Relaxed structures from a DFT study of Bi on Ir's site at the 1/2⟨110⟩ 60° dislocation in Ir (Fm-3m)

They can include metastable forms and reference structures, such as a clean host or a free molecule. Learned potentials proposed many of the starting structures, and made any amorphous part.

The defect in the dipole's cell (BiIr629), relaxed in PBEsol with the first 420 atoms held:
630
Lattice="41.2196 0 -0.6772 1.2199 26.5685 0.7014 0 0 8.1259" pbc="T T T"
Ir 24.336 1.26 -0.314
Ir 35.643 3.057 -0.193
Ir 30.854 3.17 -0.224
Ir 26.027 3.374 -0.24
Ir 32.51 5.323 -0.163
Ir 27.737 5.492 -0.171
Ir 22.82 5.698 -0.175
Ir 40.429 3.069 -0.131
Ir 37.247 5.254 -0.142
Ir 34.148 7.5 -0.118
Ir 38.822 7.468 -0.115
Ir 29.502 7.641 -0.119
Ir 24.94 7.872 -0.109
Ir 20.484 8.04 -0.073
Ir 26.536 10.019 -0.053
Ir 16.011 7.983 0.024
Ir 21.998 10.23 -0.01
Ir 23.564 12.403 0.025
Ir 17.475 10.246 0.074
Ir 19.005 12.484 0.07
Ir 15.953 14.682 0.139
Ir 20.551 14.695 0.09
Ir 22.118 16.889 0.12
Ir 12.946 10.178 0.213
Ir 14.444 12.432 0.158
Ir 11.351 14.57 0.23
Ir 23.715 19.074 0.159
Ir 11.497 7.925 0.259
Ir 9.859 12.287 0.304
Ir 23.893 25.694 0.313
Ir 8.376 9.992 0.387
Ir 5.27 12.09 0.448
Ir 6.76 14.384 0.36
Ir 2.274 7.549 0.544
Ir 6.922 7.704 0.468
Ir 3.773 9.811 0.503
Ir 2.463 0.949 0.604
Ir 3.997 3.19 0.607
Ir 0.762 5.301 0.563
Ir 5.506 5.436 0.586
Ir 7.292 1.122 0.678
Ir 8.803 3.365 0.669
Ir 10.305 5.602 0.677
Ir 12.145 1.304 0.775
Ir 17.028 1.386 0.948
Ir 13.699 3.519 0.879
Ir 21.9 1.357 1.022
Ir 18.641 3.585 1.041
Ir 26.766 1.15 1.052
Ir 33.252 3.097 1.143
Ir 28.447 3.265 1.122
Ir 23.597 3.489 1.104
Ir 15.245 5.711 1.092
Ir 38.034 3.048 1.187
Ir 34.88 5.274 1.2
Ir 39.614 5.263 1.228
Ir 30.131 5.398 1.186
Ir 25.317 5.599 1.183
Ir 20.22 5.746 1.175
Ir 36.484 7.469 1.239
Ir 41.159 7.496 1.235
Ir 31.819 7.558 1.235
Ir 27.206 7.746 1.238
Ir 18.258 8.008 1.315
Ir 22.705 7.995 1.259
Ir 24.265 10.141 1.319
Ir 19.733 10.259 1.379
Ir 25.842 12.299 1.363
Ir 21.284 12.469 1.398
Ir 22.851 14.649 1.43
Ir 5.482 23.209 1.39
Ir 6.988 25.452 1.382
Ir 13.752 7.978 1.495
Ir 15.216 10.219 1.49
Ir 16.726 12.467 1.462
Ir 13.652 14.636 1.533
Ir 18.251 14.704 1.465
Ir 15.171 16.891 1.512
Ir 19.802 16.921 1.481
Ir 12.038 19.034 1.535
Ir 16.707 19.131 1.51
Ir 21.382 19.122 1.511
Ir 8.789 21.141 1.481
Ir 13.537 21.285 1.504
Ir 18.272 21.353 1.531
Ir 10.291 23.387 1.456
Ir 15.081 23.522 1.514
Ir 11.82 25.629 1.454
Ir 12.154 12.372 1.579
Ir 9.054 14.484 1.645
Ir 10.546 16.768 1.584
Ir 7.398 18.868 1.626
Ir 23.007 21.306 1.554
Ir 24.653 23.467 1.613
Ir 19.867 23.557 1.579
Ir 16.652 25.742 1.564
Ir 21.483 25.749 1.647
Ir 9.222 7.81 1.74
Ir 10.664 10.097 1.656
Ir 7.565 12.187 1.735
Ir 5.95 16.577 1.71
Ir 26.309 25.604 1.682
Ir 6.079 9.893 1.807
Ir 4.466 14.286 1.794
Ir 0.049 0.886 1.904
Ir 1.602 3.119 1.934
Ir 3.131 5.362 1.928
Ir 4.603 7.618 1.871
Ir 1.461 9.747 1.895
Ir 2.972 12.011 1.86
Ir 4.875 1.031 1.997
Ir 6.399 3.274 1.99
Ir 7.892 5.521 1.958
Ir 9.719 1.218 2.072
Ir 11.224 3.461 2.081
Ir 14.583 1.353 2.225
Ir 19.468 1.397 2.347
Ir 16.165 3.555 2.34
Ir 12.782 5.647 2.277
Ir 24.336 1.26 2.395
Ir 21.138 3.581 2.435
Ir 35.643 3.057 2.515
Ir 30.854 3.17 2.485
Ir 26.027 3.374 2.469
Ir 32.51 5.323 2.546
Ir 27.737 5.492 2.538
Ir 17.706 5.741 2.507
Ir 22.82 5.698 2.534
Ir 40.429 3.069 2.577
Ir 37.247 5.254 2.567
Ir 34.148 7.5 2.59
Ir 38.822 7.468 2.594
Ir 29.502 7.641 2.589
Ir 24.94 7.872 2.6
Ir 20.484 8.04 2.636
Ir 16.011 7.983 2.732
Ir 26.536 10.019 2.656
Ir 21.998 10.23 2.698
Ir 23.564 12.403 2.733
Ir 4.559 25.355 2.693
Ir 17.475 10.246 2.783
Ir 19.005 12.484 2.778
Ir 15.953 14.682 2.848
Ir 20.551 14.695 2.799
Ir 17.486 16.921 2.847
Ir 22.118 16.889 2.828
Ir 6.395 21.055 2.807
Ir 11.166 21.22 2.848
Ir 7.888 23.301 2.78
Ir 12.688 23.464 2.837
Ir 9.407 25.544 2.772
Ir 12.946 10.178 2.922
Ir 14.444 12.432 2.867
Ir 11.351 14.57 2.938
Ir 12.857 16.839 2.896
Ir 9.711 18.96 2.923
Ir 14.371 19.093 2.871
Ir 19.045 19.142 2.863
Ir 23.715 19.074 2.867
Ir 15.905 21.333 2.87
Ir 20.639 21.343 2.898
Ir 17.475 23.554 2.904
Ir 14.233 25.7 2.857
Ir 11.497 7.925 2.968
Ir 9.859 12.287 3.013
Ir 8.244 16.68 2.993
Ir 22.258 23.529 2.953
Ir 23.893 25.694 3.022
Ir 19.07 25.762 2.969
Ir 8.376 9.992 3.096
Ir 6.76 14.384 3.069
Ir 5.106 18.754 3.079
Ir 6.922 7.704 3.177
Ir 3.773 9.811 3.212
Ir 5.27 12.09 3.156
Ir 2.463 0.949 3.312
Ir 3.997 3.19 3.316
Ir 0.762 5.301 3.272
Ir 5.506 5.436 3.295
Ir 2.274 7.549 3.253
Ir 7.292 1.122 3.386
Ir 8.803 3.365 3.377
Ir 10.305 5.602 3.386
Ir 12.145 1.304 3.484
Ir 13.699 3.519 3.587
Ir 17.028 1.386 3.657
Ir 21.9 1.357 3.731
Ir 18.641 3.585 3.749
Ir 26.766 1.15 3.761
Ir 28.447 3.265 3.831
Ir 23.597 3.489 3.813
Ir 15.245 5.711 3.801
Ir 38.034 3.048 3.895
Ir 33.252 3.097 3.852
Ir 34.88 5.274 3.908
Ir 39.614 5.263 3.937
Ir 30.131 5.398 3.894
Ir 25.317 5.599 3.892
Ir 20.22 5.746 3.883
Ir 36.484 7.469 3.947
Ir 41.159 7.496 3.944
Ir 31.819 7.558 3.943
Ir 27.206 7.746 3.947
Ir 18.258 8.008 4.023
Ir 22.705 7.995 3.968
Ir 24.265 10.141 4.028
Ir 19.733 10.259 4.088
Ir 25.842 12.299 4.071
Ir 21.284 12.469 4.106
Ir 22.851 14.649 4.139
Ir 5.482 23.209 4.098
Ir 6.988 25.452 4.091
Ir 13.752 7.978 4.203
Ir 15.216 10.219 4.199
Ir 16.726 12.467 4.17
Ir 13.652 14.636 4.241
Ir 18.251 14.704 4.174
Ir 15.171 16.891 4.221
Ir 19.802 16.921 4.19
Ir 12.038 19.034 4.244
Ir 16.707 19.132 4.218
Ir 21.382 19.122 4.219
Ir 8.789 21.141 4.19
Ir 13.537 21.285 4.213
Ir 18.272 21.353 4.239
Ir 10.291 23.387 4.164
Ir 15.081 23.522 4.222
Ir 11.82 25.629 4.163
Ir 12.154 12.372 4.288
Ir 10.546 16.768 4.292
Ir 7.398 18.868 4.335
Ir 23.007 21.306 4.263
Ir 24.653 23.467 4.322
Ir 19.867 23.557 4.287
Ir 16.652 25.742 4.273
Ir 9.222 7.81 4.449
Ir 10.664 10.097 4.365
Ir 7.565 12.187 4.444
Ir 9.054 14.484 4.353
Ir 5.95 16.577 4.419
Ir 26.309 25.604 4.39
Ir 21.483 25.749 4.355
Ir 6.079 9.893 4.516
Ir 4.466 14.286 4.503
Ir 0.049 0.886 4.613
Ir 1.602 3.119 4.642
Ir 3.131 5.362 4.637
Ir 4.603 7.618 4.579
Ir 1.461 9.747 4.604
Ir 2.972 12.011 4.569
Ir 4.875 1.031 4.705
Ir 6.399 3.274 4.699
Ir 7.892 5.521 4.667
Ir 9.719 1.218 4.78
Ir 11.224 3.461 4.79
Ir 14.583 1.353 4.933
Ir 16.165 3.555 5.048
Ir 12.782 5.647 4.985
Ir 24.336 1.26 5.103
Ir 19.468 1.397 5.056
Ir 21.138 3.581 5.144
Ir 35.643 3.057 5.224
Ir 30.854 3.17 5.194
Ir 26.027 3.374 5.178
Ir 27.737 5.492 5.246
Ir 17.706 5.741 5.216
Ir 22.82 5.698 5.243
Ir 40.429 3.069 5.286
Ir 32.51 5.323 5.254
Ir 37.247 5.254 5.275
Ir 34.148 7.5 5.299
Ir 38.822 7.468 5.302
Ir 29.502 7.641 5.298
Ir 24.94 7.872 5.308
Ir 20.484 8.04 5.344
Ir 16.011 7.983 5.441
Ir 26.536 10.019 5.365
Ir 21.998 10.23 5.407
Ir 23.564 12.403 5.442
Ir 4.559 25.355 5.402
Ir 17.475 10.246 5.492
Ir 19.005 12.484 5.487
Ir 20.551 14.695 5.508
Ir 22.118 16.889 5.537
Ir 6.395 21.055 5.516
Ir 7.888 23.301 5.489
Ir 12.688 23.464 5.546
Ir 9.407 25.544 5.481
Ir 12.946 10.178 5.63
Ir 14.444 12.432 5.576
Ir 11.351 14.57 5.647
Ir 15.953 14.682 5.556
Ir 12.857 16.839 5.605
Ir 17.486 16.921 5.556
Ir 9.711 18.96 5.631
Ir 14.371 19.093 5.58
Ir 19.045 19.142 5.572
Ir 23.715 19.074 5.576
Ir 11.166 21.22 5.557
Ir 15.905 21.333 5.579
Ir 20.639 21.343 5.607
Ir 17.475 23.554 5.613
Ir 14.233 25.7 5.565
Ir 11.497 7.925 5.676
Ir 9.859 12.287 5.722
Ir 8.244 16.68 5.702
Ir 22.258 23.529 5.662
Ir 23.893 25.694 5.73
Ir 19.07 25.762 5.678
Ir 8.376 9.992 5.804
Ir 6.76 14.384 5.778
Ir 5.106 18.754 5.788
Ir 6.922 7.704 5.885
Ir 3.773 9.811 5.921
Ir 5.27 12.09 5.865
Ir 2.463 0.949 6.021
Ir 3.997 3.19 6.024
Ir 0.762 5.301 5.981
Ir 5.506 5.436 6.003
Ir 2.274 7.549 5.961
Ir 7.292 1.122 6.095
Ir 8.803 3.365 6.086
Ir 10.305 5.602 6.094
Ir 12.145 1.304 6.192
Ir 13.699 3.519 6.296
Ir 17.028 1.386 6.366
Ir 21.9 1.357 6.439
Ir 26.766 1.15 6.47
Ir 28.447 3.265 6.539
Ir 23.597 3.489 6.521
Ir 18.641 3.585 6.458
Ir 15.245 5.711 6.509
Ir 38.034 3.048 6.604
Ir 33.252 3.097 6.561
Ir 34.88 5.274 6.617
Ir 39.614 5.263 6.645
Ir 30.131 5.398 6.603
Ir 25.317 5.599 6.6
Ir 20.22 5.746 6.592
Ir 36.484 7.469 6.656
Ir 41.159 7.496 6.652
Ir 31.819 7.558 6.652
Ir 27.206 7.746 6.655
Ir 18.258 8.008 6.732
Ir 22.705 7.995 6.677
Ir 24.265 10.141 6.737
Ir 19.733 10.259 6.796
Ir 25.842 12.299 6.78
Ir 21.284 12.469 6.815
Ir 22.851 14.649 6.848
Ir 5.482 23.209 6.807
Ir 6.988 25.452 6.799
Ir 13.752 7.978 6.912
Ir 15.216 10.219 6.908
Ir 16.726 12.467 6.879
Ir 18.251 14.704 6.882
Ir 15.171 16.891 6.929
Ir 19.802 16.921 6.899
Ir 16.707 19.132 6.927
Ir 21.382 19.122 6.928
Ir 8.789 21.141 6.899
Ir 13.537 21.285 6.922
Ir 18.272 21.353 6.948
Ir 10.291 23.387 6.873
Ir 15.081 23.522 6.931
Ir 11.82 25.629 6.871
Ir 12.154 12.372 6.997
Ir 13.652 14.636 6.95
Ir 10.546 16.768 7.001
Ir 7.398 18.868 7.043
Ir 12.038 19.034 6.952
Ir 23.007 21.306 6.971
Ir 24.653 23.467 7.03
Ir 19.867 23.557 6.996
Ir 16.652 25.742 6.982
Ir 10.664 10.097 7.074
Ir 9.054 14.484 7.062
Ir 5.95 16.577 7.128
Ir 26.309 25.604 7.099
Ir 21.483 25.749 7.064
Ir 9.222 7.81 7.158
Ir 6.079 9.893 7.224
Ir 7.565 12.187 7.153
Ir 4.466 14.286 7.211
Ir 0.049 0.886 7.322
Ir 3.131 5.362 7.346
Ir 4.603 7.618 7.288
Ir 1.461 9.747 7.313
Ir 2.972 12.011 7.277
Ir 4.875 1.031 7.414
Ir 1.602 3.119 7.351
Ir 6.399 3.274 7.407
Ir 7.892 5.521 7.376
Ir 9.719 1.218 7.489
Ir 11.224 3.461 7.498
Ir 14.583 1.353 7.642
Ir 12.782 5.647 7.694
Ir 19.468 1.397 7.765
Ir 16.165 3.555 7.757
Ir 21.138 3.581 7.852
Ir 17.706 5.741 7.925
Ir 4.559 25.355 8.11
Ir 6.395 21.055 8.225
Ir 7.888 23.301 8.198
Ir 9.407 25.544 8.19
Ir 12.857 16.839 8.313
Ir 17.486 16.921 8.265
Ir 9.711 18.96 8.34
Ir 14.371 19.093 8.289
Ir 19.045 19.142 8.28
Ir 11.166 21.22 8.266
Ir 15.905 21.333 8.287
Ir 20.639 21.343 8.316
Ir 12.688 23.464 8.254
Ir 17.475 23.554 8.321
Ir 14.233 25.7 8.274
Ir 8.244 16.68 8.411
Ir 22.258 23.529 8.371
Ir 19.07 25.762 8.387
Ir 5.106 18.754 8.497
Ir 34.021 0.877 -0.258
Ir 29.188 1.043 -0.291
Ir 38.857 0.862 -0.188
Ir 35.735 9.69 -0.086
Ir 40.367 9.698 -0.112
Ir 31.111 9.804 -0.073
Ir 37.293 11.893 -0.065
Ir 38.825 14.123 -0.058
Ir 40.342 16.372 -0.077
Ir 41.811 18.623 -0.06
Ir 32.692 11.971 -0.038
Ir 28.116 12.178 -0.008
Ir 34.265 14.145 -0.007
Ir 29.702 14.341 0.032
Ir 35.833 16.303 -0.011
Ir 37.346 18.551 0.045
Ir 25.143 14.569 0.063
Ir 31.277 16.489 0.078
Ir 26.723 16.738 0.107
Ir 32.83 18.625 0.1
Ir 28.327 18.901 0.163
Ir 30.176 21.046 0.212
Ir 35.282 21.001 0.164
Ir 25.382 21.24 0.207
Ir 40.249 20.882 0.273
Ir 31.896 23.165 0.291
Ir 27.055 23.379 0.27
Ir 28.731 25.497 0.34
Ir 3.665 16.476 0.444
Ir 36.899 23.061 0.361
Ir 38.481 25.232 0.433
Ir 33.59 25.299 0.372
Ir 2.173 14.209 0.514
Ir 41.788 23.075 0.47
Ir 0.672 11.949 0.551
Ir 31.606 0.949 1.076
Ir 36.436 0.852 1.123
Ir 33.42 9.733 1.274
Ir 38.052 9.676 1.258
Ir 28.817 9.903 1.289
Ir 34.99 11.919 1.306
Ir 39.593 11.908 1.262
Ir 30.401 12.071 1.333
Ir 36.547 14.108 1.326
Ir 41.105 14.155 1.251
Ir 38.074 16.351 1.334
Ir 3.972 20.985 1.344
Ir 2.136 25.28 1.272
Ir 31.975 14.207 1.37
Ir 27.427 14.463 1.404
Ir 33.539 16.337 1.401
Ir 29.009 16.626 1.449
Ir 39.552 18.622 1.393
Ir 24.425 16.827 1.468
Bi 35.069 18.737 1.496
Ir 30.616 18.778 1.507
Ir 26.031 18.999 1.514
Ir 32.597 20.94 1.574
Ir 37.771 20.872 1.594
Ir 27.766 21.152 1.567
Ir 29.467 23.273 1.633
Ir 34.337 23.067 1.661
Ir 39.338 23.052 1.747
Ir 31.156 25.39 1.706
Ir 36.033 25.229 1.752
Ir 40.917 25.246 1.85
Ir 1.387 16.407 1.883
Ir 2.839 18.652 1.85
Ir 29.188 1.043 2.417
Ir 1.48 20.936 2.432
Ir 34.02 0.879 2.451
Ir 38.858 0.863 2.522
Ir 35.734 9.69 2.622
Ir 40.368 9.698 2.596
Ir 31.111 9.803 2.635
Ir 37.294 11.889 2.639
Ir 40.342 16.371 2.628
Ir 41.813 18.619 2.642
Ir 32.69 11.969 2.676
Ir 28.116 12.178 2.7
Ir 34.264 14.146 2.709
Ir 38.826 14.122 2.651
Ir 29.703 14.343 2.743
Ir 35.826 16.302 2.737
Ir 3.047 23.115 2.667
Ir 25.143 14.569 2.772
Ir 31.278 16.494 2.785
Ir 26.723 16.738 2.815
Ir 37.347 18.559 2.822
Ir 32.808 18.644 2.906
Ir 28.329 18.899 2.864
Ir 30.175 21.045 2.926
Ir 25.381 21.24 2.916
Ir 40.249 20.883 2.986
Ir 35.281 21.012 3.041
Ir 31.897 23.163 2.997
Ir 27.054 23.379 2.979
Ir 28.731 25.497 3.049
Ir 36.908 23.059 3.064
Ir 38.486 25.236 3.145
Ir 33.591 25.298 3.074
Ir 2.173 14.209 3.223
Ir 3.666 16.476 3.152
Ir 41.788 23.074 3.182
Ir 0.672 11.949 3.26
Ir 36.437 0.853 3.833
Ir 31.603 0.952 3.785
Ir 33.42 9.733 3.983
Ir 38.052 9.678 3.968
Ir 28.817 9.904 3.998
Ir 34.99 11.91 4.014
Ir 39.594 11.905 3.969
Ir 30.399 12.068 4.042
Ir 36.549 14.1 4.039
Ir 41.106 14.155 3.959
Ir 38.088 16.334 4.047
Ir 2.135 25.279 3.982
Ir 31.984 14.232 4.078
Ir 27.427 14.463 4.112
Ir 33.559 16.405 4.11
Ir 39.567 18.608 4.096
Ir 3.973 20.985 4.052
Ir 29.005 16.622 4.158
Ir 24.425 16.827 4.177
Ir 30.584 18.774 4.224
Ir 26.032 19 4.224
Ir 35.076 18.611 4.257
Ir 37.78 20.865 4.302
Ir 32.665 20.959 4.282
Ir 27.768 21.15 4.275
Ir 29.471 23.273 4.342
Ir 34.323 23.104 4.384
Ir 31.156 25.392 4.414
Ir 39.327 23.048 4.458
Ir 36.035 25.231 4.459
Ir 1.389 16.407 4.591
Ir 2.842 18.652 4.558
Ir 40.914 25.244 4.559
Ir 29.186 1.043 5.126
Ir 1.491 20.936 5.141
Ir 34.019 0.881 5.16
Ir 38.851 0.858 5.23
Ir 35.736 9.685 5.33
Ir 40.368 9.7 5.305
Ir 31.113 9.806 5.344
Ir 37.29 11.902 5.349
Ir 40.349 16.363 5.337
Ir 32.692 11.977 5.382
Ir 28.116 12.18 5.41
Ir 34.262 14.149 5.414
Ir 38.832 14.117 5.358
Ir 35.828 16.334 5.433
Ir 41.798 18.626 5.361
Ir 3.051 23.117 5.375
Ir 29.707 14.345 5.451
Ir 25.144 14.569 5.48
Ir 31.282 16.501 5.495
Ir 26.721 16.74 5.524
Ir 37.327 18.572 5.5
Ir 32.835 18.658 5.561
Ir 28.339 18.899 5.579
Ir 30.177 21.046 5.631
Ir 25.379 21.241 5.624
Ir 35.175 20.913 5.661
Ir 40.243 20.888 5.691
Ir 31.887 23.167 5.707
Ir 27.055 23.379 5.688
Ir 36.834 23.035 5.769
Ir 33.592 25.299 5.784
Ir 28.73 25.498 5.757
Ir 2.173 14.209 5.931
Ir 3.665 16.475 5.861
Ir 41.79 23.073 5.889
Ir 38.467 25.221 5.851
Ir 0.672 11.95 5.969
Ir 36.436 0.852 6.541
Ir 31.604 0.953 6.495
Ir 33.42 9.732 6.692
Ir 38.051 9.679 6.674
Ir 28.817 9.903 6.706
Ir 34.99 11.913 6.722
Ir 39.593 11.905 6.68
Ir 30.399 12.067 6.749
Ir 36.551 14.096 6.733
Ir 41.106 14.155 6.671
Ir 38.092 16.336 6.741
Ir 2.135 25.279 6.69
Ir 31.982 14.229 6.789
Ir 27.427 14.463 6.821
Ir 33.555 16.398 6.827
Ir 35.091 18.556 6.819
Ir 39.565 18.613 6.802
Ir 3.971 20.985 6.76
Ir 29.004 16.622 6.867
Ir 24.425 16.827 6.885
Ir 30.593 18.776 6.93
Ir 26.03 19 6.931
Ir 37.775 20.872 7.013
Ir 32.646 20.953 6.992
Ir 27.769 21.151 6.984
Ir 34.311 23.103 7.081
Ir 29.471 23.274 7.05
Ir 31.155 25.393 7.123
Ir 39.337 23.048 7.163
Ir 36.031 25.228 7.17
Ir 1.389 16.408 7.3
Ir 2.843 18.652 7.263
Ir 40.916 25.245 7.266
Ir 1.492 20.937 7.852
Ir 3.052 23.117 8.085
